Relaxed crystal structures

Ti3InN (P4/mmm), no spin, relaxed in r2SCAN:
{"group": "P4/mmm", "cell": {"a": 4.229, "c": 4.093}, "sites": [["Ti", "2e", 0, 0.5, 0.5], ["Ti", "1c", 0.5, 0.5, 0], ["In", "1a", 0, 0, 0], ["N", "1d", 0.5, 0.5, 0.5]]}

Ti3AlN (P4/mbm), no spin, relaxed in r2SCAN:
{"group": "P4/mbm", "cell": {"a": 5.733, "c": 4.216}, "sites": [["Ti", "2b", 0, 0, 0.5], ["Ti", "4g", 0.2176, 0.7176, 0], ["Al", "2c", 0, 0.5, 0.5], ["N", "2a", 0, 0, 0]]}

Ti3AlN (P4/mbm), relaxed in r2SCAN:
{"group": "P4/mbm", "cell": {"a": 5.729, "c": 4.222}, "sites": [["Ti", "2b", 0, 0, 0.5], ["Ti", "4g", 0.2176, 0.7176, 0], ["Al", "2c", 0, 0.5, 0.5], ["N", "2a", 0, 0, 0]]}
